Relaxed surfaces of AlTi3N2 (P63/mmc)

Miller indices refer to the conventional cell with roughly a = 3.0 Å, c = 18.4 Å. A slab's termination, or an adsorbate's site, needn't be the most stable one. Unless it was free, the lattice is the bulk crystal's, which may come from another functional.

A (10-10) slab (8 Al, 16 N and 24 Ti atoms), relaxed in r2SCAN:
48
Lattice="2.9809 0 0 0 18.4756 0 0 0 27.6075" pbc="T T F"
Al 0 4.619 7.603
Ti 1.49 2.359 8.391
Ti 1.49 6.879 8.391
N 0 1.163 9.029
N 0 8.075 9.029
Ti 1.49 0.084 10.028
Al 1.49 4.619 10.023
Ti 1.49 9.154 10.028
Ti 0 2.423 10.81
Ti 0 6.815 10.81
N 0 10.497 10.753
N 0 17.216 10.753
Ti 1.49 11.528 11.619
Ti 1.49 16.185 11.619
N 1.49 1.24 11.675
N 1.49 7.998 11.675
Al 0 4.619 12.539
Al 0 13.857 12.48
Ti 0 0.029 12.559
Ti 0 9.208 12.559
N 1.49 10.488 13.333
N 1.49 17.225 13.333
Ti 1.49 2.397 13.371
Ti 1.49 6.841 13.371
Ti 0 11.635 14.236
Ti 0 16.079 14.236
N 0 1.25 14.275
N 0 7.988 14.275
Ti 1.49 9.267 15.049
Ti 1.49 18.446 15.049
Al 1.49 4.619 15.128
Al 1.49 13.857 15.068
N 0 10.478 15.932
N 0 17.236 15.932
Ti 0 2.29 15.989
Ti 0 6.947 15.989
Ti 1.49 11.66 16.797
Ti 1.49 16.053 16.797
N 1.49 1.259 16.855
N 1.49 7.978 16.855
Ti 0 9.322 17.58
Al 0 13.857 17.584
Ti 0 18.391 17.58
N 1.49 10.401 18.578
N 1.49 17.313 18.578
Ti 0 11.597 19.217
Ti 0 16.116 19.217
Al 1.49 13.857 20.005

A (10-11) slab (8 Al, 16 N and 24 Ti atoms), relaxed in r2SCAN with the first 21 atoms held:
48
Lattice="2.9809 0 0 1.4904 18.6551 0 0 0 27.6011" pbc="T T F"
N 2.981 9.904 11.57
Ti 1.49 17.941 11.824
N 1.49 7.322 12.078
Al 2.981 3.86 12.463
N 2.981 16.59 12.504
Ti 1.49 10.921 12.581
Ti 1.49 1.534 13.007
Ti 2.981 8.434 13.102
Ti 1.49 15.335 13.198
Ti 1.49 5.948 13.624
N 2.981 0.279 13.701
Al 2.981 13.009 13.742
N 1.49 9.547 14.127
Ti 2.981 17.583 14.381
N 2.981 6.965 14.635
Al 1.49 3.503 15.02
Ti 2.981 10.564 15.138
N 1.49 16.233 15.061
Ti 2.981 1.177 15.564
Ti 1.49 8.077 15.659
Ti 2.981 14.977 15.754
Al 2.981 4.55 7.592
Ti 1.49 2.19 8.054
N 2.981 0.913 8.514
Ti 1.49 6.689 8.682
Ti 2.981 18.355 9.349
N 2.981 7.786 9.486
N 1.49 16.916 9.888
Al 1.49 4.208 9.981
Ti 2.981 1.905 10.456
Ti 1.49 8.731 10.634
Ti 2.981 15.79 10.628
N 1.49 0.623 11.147
Ti 2.981 6.287 11.063
Al 1.49 13.433 11.249
Ti 2.981 5.666 16.204
N 1.49 0.005 16.289
Al 1.49 12.661 16.27
N 2.981 9.185 16.672
Ti 1.49 17.219 16.833
N 1.49 6.566 17.228
Ti 1.49 10.246 17.725
N 2.981 16.006 17.676
Ti 2.981 7.788 18.122
Ti 1.49 14.73 18.16
Al 2.981 12.434 18.75
N 1.49 8.715 19.289
Ti 2.981 9.795 20.003

A (20-21) slab (16 Al, 32 N and 48 Ti atoms), relaxed in r2SCAN with the first 49 atoms held:
96
Lattice="2.9809 0 0 1.4904 37.0413 0 0 0 28.4939" pbc="T T F"
N 2.981 16.95 11.663
N 1.49 7.675 11.877
Ti 2.981 20.576 11.916
Al 1.49 32.074 11.857
Ti 1.49 11.301 12.131
Ti 2.981 25.021 12.227
Ti 1.49 36.681 12.179
Ti 1.49 15.746 12.441
Al 2.981 4.248 12.5
N 2.981 28.647 12.48
N 1.49 19.371 12.694
Ti 2.981 8.856 12.822
N 2.981 35.381 12.95
Al 2.981 13.463 13.144
Ti 1.49 1.965 13.204
N 1.49 26.106 13.165
Ti 1.49 29.731 13.418
Ti 1.49 6.411 13.514
Ti 2.981 18.071 13.466
Ti 1.49 34.177 13.729
N 1.49 10.036 13.767
Al 2.981 22.679 13.788
N 2.981 0.761 13.982
Ti 2.981 27.286 14.11
N 1.49 16.77 14.238
Al 2.981 31.894 14.432
N 2.981 7.495 14.453
Ti 1.49 20.396 14.491
Ti 2.981 11.121 14.706
Ti 1.49 24.841 14.802
Ti 2.981 36.502 14.754
Ti 2.981 15.566 15.016
Al 1.49 4.068 15.076
N 1.49 28.467 15.055
N 2.981 19.191 15.27
Ti 1.49 8.676 15.398
N 1.49 35.201 15.526
Al 1.49 13.283 15.719
N 2.981 25.926 15.74
Ti 2.981 1.785 15.779
Ti 1.49 17.891 16.041
Ti 2.981 29.551 15.993
Ti 2.981 6.231 16.089
N 2.981 9.856 16.343
Ti 2.981 33.997 16.304
Al 1.49 22.499 16.363
N 1.49 0.581 16.557
Ti 1.49 27.106 16.685
N 2.981 16.591 16.813
Al 2.981 4.61 7.601
Ti 1.49 2.28 8.219
Ti 1.49 6.827 8.539
N 2.981 1.035 8.764
Al 2.981 23.025 8.887
N 2.981 7.982 9.265
Ti 1.49 20.699 9.504
Ti 2.981 36.922 9.682
Ti 1.49 25.241 9.822
Al 1.49 4.43 10.003
N 2.981 19.453 10.056
Ti 1.49 9.001 10.343
N 1.49 35.522 10.321
N 2.981 26.395 10.544
Ti 2.981 2.159 10.631
Ti 2.981 6.584 10.936
Ti 1.49 18.298 10.988
Ti 2.981 34.444 11.134
N 2.981 10.296 11.178
Al 1.49 22.853 11.291
N 1.49 0.926 11.41
Ti 1.49 27.418 11.625
N 1.49 7.233 17.041
Al 1.49 31.719 16.977
Ti 2.981 20.122 17.086
Ti 1.49 36.279 17.226
Ti 1.49 10.945 17.285
Ti 2.981 24.74 17.396
Ti 1.49 15.363 17.592
N 2.981 28.28 17.619
Ti 2.981 8.529 17.876
N 1.49 19.041 17.896
Al 2.981 13.096 18.221
N 2.981 35.132 18.16
N 1.49 25.704 18.355
Ti 2.981 17.641 18.538
Ti 1.49 29.409 18.596
Ti 1.49 33.896 18.727
N 1.49 9.547 18.955
Ti 2.981 26.985 19.162
N 1.49 16.488 19.457
Al 2.981 31.654 19.472
Ti 2.981 10.7 19.682
Ti 2.981 15.243 20.005
N 1.49 27.989 20.263
Al 1.49 12.916 20.623
Ti 2.981 29.114 20.9

A (10-12) slab (10 Al, 20 N and 30 Ti atoms), relaxed in r2SCAN:
60
Lattice="2.9809 0 0 0 19.1835 0 0 0 29.2469" pbc="T T F"
Ti 1.49 6.297 7.583
N 0 7.265 8.434
Al 1.49 3.568 8.508
Ti 0 1.241 8.788
N 1.49 19.109 9.098
Ti 1.49 8.03 9.708
Ti 0 5.578 9.814
Ti 0 17.804 9.77
N 1.49 16.324 10.116
N 0 9.097 10.748
Ti 0 15.106 10.681
Al 0 3.021 10.948
N 1.49 6.485 10.992
Al 1.49 12.713 10.961
Ti 1.49 0.678 11.146
N 0 18.499 11.658
Ti 1.49 9.95 11.798
Ti 0 7.434 12.163
Ti 1.49 17.109 12.193
Ti 1.49 4.949 12.339
N 0 15.678 12.624
N 1.49 8.467 13.243
Ti 1.49 14.341 13.188
Al 0 11.936 13.312
Al 1.49 2.358 13.421
N 0 5.815 13.493
Ti 0 0.004 13.608
N 1.49 17.834 14.139
Ti 0 9.355 14.394
Ti 1.49 6.813 14.623
Ti 0 16.404 14.623
Ti 0 4.27 14.853
N 1.49 14.975 15.108
Ti 0 13.622 15.639
N 0 7.81 15.754
Al 1.49 11.267 15.826
Al 0 1.689 15.934
N 1.49 5.159 16.004
Ti 1.49 18.468 16.059
N 0 17.131 16.623
Ti 1.49 8.676 16.908
Ti 0 6.191 17.084
Ti 1.49 15.699 17.054
Ti 1.49 3.676 17.449
N 0 14.31 17.589
Ti 1.49 12.948 18.101
Al 1.49 0.912 18.286
N 1.49 7.14 18.255
Al 0 10.604 18.299
N 0 4.529 18.499
Ti 0 17.703 18.566
N 1.49 16.485 19.131
Ti 0 8.048 19.433
Ti 1.49 5.595 19.539
Ti 0 15.005 19.477
N 1.49 13.7 20.149
Ti 0 12.384 20.459
Al 1.49 10.058 20.739
N 0 6.36 20.813
Ti 1.49 7.328 21.663
